Relaxed structures: Pnma Na2S5(110) on P-4m2 AlGaAs2(100) [zincblende (110)]

1 cell of Na2S5(110) on 4 of AlGaAs2(100), with [001] along [001]; the film is strained by −1.2% and −1.7% in the plane and +1.4% along its normal. The learned potential PET-MAD placed the film on the substrate, for up to three pairs of terminations. DFT then relaxed up to 6 Å on each side of the interface, with the rest of the substrate held and the rest of the film rigid, and the same atoms of each slab alone.

The interface (24 Al, 48 As, 24 Ga, 24 Na and 60 S atoms), relaxed in r2SCAN+rVV10:
180
Lattice="0 5.6719 0 -15.9836 0 0 0 0 57.6" pbc="T T F"
As -13.989 4.082 6.574
As -9.993 4.082 6.574
As -5.997 4.082 6.574
As -2.001 4.082 6.574
Ga -11.991 5.254 7.265
Ga -7.995 5.254 7.265
Ga -3.999 5.254 7.265
Ga -0.003 5.254 7.265
Al -13.986 2.846 8.705
Al -9.99 2.846 8.705
Al -5.994 2.846 8.705
Al -1.998 2.846 8.705
As -11.99 1.431 8.823
As -7.994 1.431 8.823
As -3.998 1.431 8.823
As -0.002 1.431 8.823
As -13.983 4.216 10.777
As -9.987 4.216 10.777
As -5.991 4.216 10.777
As -1.995 4.216 10.777
Ga -15.98 5.653 10.821
Ga -11.984 5.653 10.821
Ga -7.988 5.653 10.821
Ga -3.992 5.653 10.821
As -11.988 1.421 12.799
As -7.992 1.421 12.799
As -3.996 1.421 12.799
As 0 1.421 12.799
Al -13.986 2.836 12.799
Al -9.99 2.836 12.799
Al -5.994 2.836 12.799
Al -1.998 2.836 12.799
Ga -11.988 0 14.797
Ga -7.992 0 14.797
Ga -3.996 0 14.797
Ga 0 0 14.797
As -13.986 4.251 14.797
As -9.99 4.251 14.797
As -5.994 4.251 14.797
As -1.998 4.251 14.797
As -11.988 1.421 16.795
As -7.992 1.421 16.795
As -3.996 1.421 16.795
As 0 1.421 16.795
Al -13.986 2.836 16.795
Al -9.99 2.836 16.795
Al -5.994 2.836 16.795
Al -1.998 2.836 16.795
Ga -11.988 0 18.793
Ga -7.992 0 18.793
Ga -3.996 0 18.793
Ga 0 0 18.793
As -13.986 4.251 18.793
As -9.99 4.251 18.793
As -5.994 4.251 18.793
As -1.998 4.251 18.793
As -11.988 1.421 20.791
As -7.992 1.421 20.791
As -3.996 1.421 20.791
As 0 1.421 20.791
Al -13.986 2.836 20.791
Al -9.99 2.836 20.791
Al -5.994 2.836 20.791
Al -1.998 2.836 20.791
Ga -11.988 0 22.789
Ga -7.992 0 22.789
Ga -3.996 0 22.789
Ga 0 0 22.789
As -13.986 4.251 22.789
As -9.99 4.251 22.789
As -5.994 4.251 22.789
As -1.998 4.251 22.789
As -15.97 1.454 24.737
As -11.976 1.4 24.805
As -7.992 1.394 24.8
As -4.015 1.422 24.785
Al -9.976 2.826 24.772
Al -6.017 2.842 24.793
Al -2.024 2.833 24.786
Al -13.943 2.856 24.824
Ga -15.95 5.619 26.639
Ga -11.959 0.013 26.848
Ga -4.068 0.058 26.82
As -9.964 4.246 26.772
As -6.004 4.241 26.805
As -2.034 4.309 26.771
Ga -7.963 0.031 26.869
As -13.945 4.223 26.895
Al -9.949 2.371 28.307
As -0.006 1.591 28.477
Al -2.236 2.711 28.58
Al -6.091 2.74 28.747
As -4.102 1.287 28.924
Al -13.763 2.734 28.927
As -11.907 1.165 29.007
As -7.98 1.219 29.006
S -15.533 5.511 29.93
S -2.616 3.952 30.727
S -6.22 4.12 30.656
S -13.886 3.327 31.044
Na -0.327 2.314 31.244
S -0.94 5.252 31.351
Na -4.235 0.453 31.667
Na -11.304 3.052 31.752
S -5.988 2.71 32.159
S -2.695 2.765 32.4
S -7.82 1.798 32.594
S -13.035 0.067 33.167
S -9.612 4.459 33.436
Na -14.542 2.452 33.541
Na -6.836 5.061 33.933
S -12.06 1.654 34.078
S -8.584 2.862 34.2
S -4.05 5.494 34.475
S -0.129 0.227 34.565
S -14.254 4.922 34.599
Na -1.995 3.681 35.254
Na -9.933 0.745 35.444
S -3.801 1.387 35.816
S 0 1.719 35.99
S -5.592 2.406 36.067
S -11.435 4.328 36.545
Na -13.253 2.013 36.643
S -7.676 5.499 36.612
S -10.524 2.691 37.403
Na -4.891 4.859 37.384
S -6.736 1.422 37.499
S -2.199 4.572 38.019
S -12.591 5.238 37.994
S -14.429 4.261 38.065
Na -0.239 0.806 38.707
Na -8.231 3.65 38.715
S -3.872 2.043 39.443
S -14.264 2.716 39.411
S -2.029 3.017 39.353
S -9.736 0.198 39.913
Na -11.571 2.434 40.045
S -5.934 4.591 40.025
S -8.781 1.783 40.803
Na -3.194 5.27 40.781
S -5.016 2.964 40.891
S -10.862 4.886 41.356
S -0.462 5.581 41.425
S -12.713 0.125 41.486
Na -6.497 0.808 42.108
Na -14.488 3.644 42.109
S -0.276 1.484 42.744
S -12.515 1.719 42.782
S -2.123 2.406 42.859
S -7.966 4.328 43.337
Na -9.784 2.013 43.435
S -4.207 5.499 43.403
S -7.055 2.691 44.195
Na -1.422 4.859 44.176
S -3.267 1.422 44.291
S -14.714 4.572 44.81
S -9.123 5.238 44.786
S -10.961 4.261 44.857
Na -12.754 0.787 45.491
Na -4.801 3.641 45.478
S -10.753 2.65 46.117
S -14.544 2.993 46.126
S -0.405 2.034 46.221
S -6.272 0.158 46.788
S -2.501 4.557 46.769
Na -8.06 2.453 46.964
Na -15.769 5.255 47.547
S -5.346 1.811 47.567
S -1.582 2.95 47.666
S -9.329 0.153 48.275
S -7.432 4.937 48.266
S -13.057 5.646 48.321
Na -3.182 0.715 48.732
Na -11.098 3.615 48.655
S -9.347 1.689 49.599
S -12.932 1.533 49.676
S -14.819 2.477 49.669
S -0.969 5.597 50.187
Na -14.365 5.027 50.742
S -0.122 1.591 51.047

The strained slab of Pnma Na2S5(110) alone (24 Na and 60 S atoms), relaxed in r2SCAN+rVV10:
84
Lattice="0 5.6719 0 -15.9836 0 0 0 0 34.56" pbc="T T F"
S -14.633 4.445 6.619
Na -0.381 2.189 6.888
S -13.774 2.788 7.497
S -1.786 4.411 7.998
S -15.89 5.348 7.994
S -5.362 4.553 8.073
Na -11.517 3.561 8.936
Na -3.665 0.824 9.033
S -1.658 2.828 9.334
S -7.261 2.122 9.437
S -5.389 3.051 9.454
S -13.139 0.141 10.011
Na -14.932 2.442 10.124
S -9.373 4.688 10.098
Na -6.637 5.327 10.727
S -12.216 1.747 10.915
S -8.431 3.038 10.893
S -14.302 4.878 11.447
S -0.162 0.162 11.523
S -3.918 5.55 11.592
Na -9.889 0.852 12.186
Na -1.956 3.65 12.185
S -3.744 1.497 12.869
S -0.009 1.725 12.862
S -5.601 2.412 12.939
S -11.445 4.334 13.417
Na -13.263 2.019 13.515
S -7.686 5.505 13.483
S -10.534 2.697 14.275
Na -4.901 4.865 14.256
S -6.746 1.428 14.371
S -14.439 4.267 14.937
S -2.209 4.578 14.89
S -12.601 5.244 14.866
Na -0.249 0.812 15.579
Na -8.241 3.656 15.587
S -2.038 3.023 16.225
S -3.882 2.049 16.315
S -14.274 2.722 16.283
S -9.746 0.203 16.785
Na -11.581 2.44 16.917
S -5.944 4.597 16.897
S -8.791 1.789 17.674
Na -3.204 5.276 17.653
S -5.026 2.97 17.763
S -10.872 4.893 18.228
S -0.471 5.587 18.297
S -12.723 0.131 18.358
Na -6.507 0.814 18.98
Na -14.498 3.65 18.981
S -0.286 1.49 19.616
S -12.524 1.725 19.653
S -2.133 2.412 19.731
S -7.976 4.334 20.209
Na -9.794 2.019 20.307
S -4.217 5.505 20.275
Na -1.432 4.865 21.047
S -7.065 2.697 21.066
S -3.277 1.428 21.162
S -10.971 4.267 21.729
S -14.724 4.578 21.682
S -9.133 5.244 21.657
Na -12.764 0.793 22.363
Na -4.811 3.647 22.35
S -10.763 2.656 22.989
S -14.554 2.999 22.998
S -0.415 2.04 23.093
S -2.511 4.563 23.641
S -6.282 0.164 23.66
Na -8.07 2.459 23.836
S -5.356 1.817 24.439
Na -15.779 5.261 24.419
S -1.592 2.956 24.538
S -9.339 0.159 25.146
S -7.442 4.943 25.138
S -13.067 5.652 25.193
Na -11.108 3.621 25.526
Na -3.192 0.721 25.604
S -12.942 1.539 26.548
S -9.357 1.695 26.471
S -14.828 2.482 26.541
S -0.979 5.603 27.059
Na -14.375 5.033 27.614
S -0.132 1.597 27.919

The interface (24 Al, 48 As, 24 Ga, 24 Na and 60 S atoms), relaxed in r2SCAN+rVV10:
180
Lattice="0 5.6719 0 -15.9836 0 0 0 0 60.48" pbc="T T F"
As -11.997 1.241 7.852
As -8.001 1.241 7.852
As -4.005 1.241 7.852
As -0.009 1.241 7.852
Al -13.994 2.427 8.509
Al -9.998 2.427 8.509
Al -6.002 2.427 8.509
Al -2.006 2.427 8.509
Ga -11.988 0.022 9.999
Ga -7.992 0.022 9.999
Ga -3.996 0.022 9.999
Ga 0 0.022 9.999
As -13.987 4.26 10.091
As -9.991 4.26 10.091
As -5.995 4.26 10.091
As -1.999 4.26 10.091
As -11.991 1.405 12.065
As -7.995 1.405 12.065
As -3.999 1.405 12.065
As -0.003 1.405 12.065
Al -13.988 2.828 12.091
Al -9.992 2.828 12.091
Al -5.996 2.828 12.091
Al -2 2.828 12.091
Ga -11.988 0 14.076
Ga -7.992 0 14.076
Ga -3.996 0 14.076
Ga 0 0 14.076
As -13.986 4.251 14.076
As -9.99 4.251 14.076
As -5.994 4.251 14.076
As -1.998 4.251 14.076
As -11.988 1.421 16.074
As -7.992 1.421 16.074
As -3.996 1.421 16.074
As 0 1.421 16.074
Al -13.986 2.836 16.074
Al -9.99 2.836 16.074
Al -5.994 2.836 16.074
Al -1.998 2.836 16.074
Ga -11.988 0 18.072
Ga -7.992 0 18.072
Ga -3.996 0 18.072
Ga 0 0 18.072
As -13.986 4.251 18.072
As -9.99 4.251 18.072
As -5.994 4.251 18.072
As -1.998 4.251 18.072
As -11.988 1.421 20.07
As -7.992 1.421 20.07
As -3.996 1.421 20.07
As 0 1.421 20.07
Al -13.986 2.836 20.07
Al -9.99 2.836 20.07
Al -5.994 2.836 20.07
Al -1.998 2.836 20.07
Ga -11.988 0 22.068
Ga -7.992 0 22.068
Ga -3.996 0 22.068
Ga 0 0 22.068
As -13.986 4.251 22.068
As -9.99 4.251 22.068
As -5.994 4.251 22.068
As -1.998 4.251 22.068
As -11.988 1.421 24.066
As -7.992 1.421 24.066
As -3.996 1.421 24.066
As 0 1.421 24.066
Al -13.986 2.836 24.066
Al -9.99 2.836 24.066
Al -5.994 2.836 24.066
Al -1.998 2.836 24.066
As -1.979 4.266 26.021
Ga -4.035 5.625 26.002
Ga -8.019 0.023 26.083
As -13.969 4.214 26.104
As -9.986 4.223 26.103
As -6.039 4.239 26.086
Ga -15.937 5.669 26.079
Ga -11.972 5.659 26.057
As -4.064 1.506 27.914
Al -1.967 2.737 27.92
As -15.942 1.359 28.142
As -11.965 1.42 28.065
As -8.011 1.43 28.108
Al -13.968 2.827 28.165
Al -9.974 2.89 28.203
Al -6.073 2.905 28.164
Ga -4.141 5.373 29.434
Ga -11.955 5.249 29.639
As -2.078 4.179 29.821
Ga -15.897 5.332 29.968
Ga -8.044 5.582 30.036
As -13.903 3.989 30.325
As -9.978 4.102 30.347
As -6.008 4.178 30.289
S -1.406 2.135 31.437
S -8.075 1.421 31.936
S -0.217 0.351 32.217
Na -2.848 5.102 32.243
S -4.445 1.575 32.88
S -2.57 2.533 33.073
Na -6.272 3.699 33.265
Na -13.864 1.013 33.381
S -8.072 0.22 33.598
S -9.975 5.034 33.943
S -4.412 0.06 34.295
S -15.6 3.265 34.694
S -11.832 2.027 34.833
Na -1.416 5.589 34.948
S -10.85 0.367 35.532
Na -9.164 2.661 35.487
S -14.654 4.896 35.543
S -6.439 2.933 36.083
S -0.679 2.32 36.207
S -2.564 3.184 36.308
Na -4.454 1.049 36.92
Na -12.37 3.934 36.874
S -6.224 4.479 37.443
S -2.429 4.811 37.562
S -8.021 5.498 37.639
S -13.865 1.748 38.117
S -10.105 2.919 38.184
Na -15.683 5.105 38.215
S -12.954 0.111 38.975
Na -7.321 2.279 38.956
S -9.166 4.514 39.071
S -0.875 1.681 39.637
S -4.629 1.992 39.591
S -15.021 2.658 39.566
Na -10.66 1.07 40.287
Na -2.669 3.898 40.279
S -4.458 0.437 40.925
S -0.71 0.136 40.983
S -6.302 5.135 41.015
S -12.166 3.289 41.485
S -8.363 2.011 41.597
Na -14.001 5.526 41.617
Na -5.624 2.69 42.353
S -11.211 4.875 42.374
S -7.446 0.384 42.463
S -13.291 2.306 42.928
S -2.891 3.001 42.997
S -15.143 3.217 43.058
Na -0.934 1.064 43.681
Na -8.926 3.899 43.68
S -2.706 4.576 44.316
S -14.944 4.811 44.354
S -4.553 5.498 44.431
S -10.396 1.748 44.909
S -6.637 2.919 44.975
Na -12.214 5.105 45.007
Na -3.852 2.279 45.748
S -9.485 0.111 45.767
S -5.697 4.514 45.863
S -13.39 1.681 46.429
S -1.16 1.992 46.382
S -11.552 2.658 46.358
Na -7.231 1.061 47.05
Na -15.184 3.879 47.063
S -13.183 0.07 47.689
S -0.99 0.413 47.698
S -2.835 5.126 47.793
S -4.931 1.977 48.341
S -8.702 3.249 48.36
Na -10.49 5.545 48.536
Na -2.215 2.675 49.119
S -7.775 4.903 49.139
S -4.011 0.37 49.238
S -9.861 2.357 49.838
S -11.759 3.245 49.847
S -15.486 3.066 49.893
Na -13.528 1.035 50.227
Na -5.612 3.807 50.304
S -15.362 4.625 51.248
S -11.777 4.78 51.171
S -1.265 5.568 51.241
S -3.399 3.017 51.759
Na -0.811 2.447 52.314
S -2.551 4.682 52.619
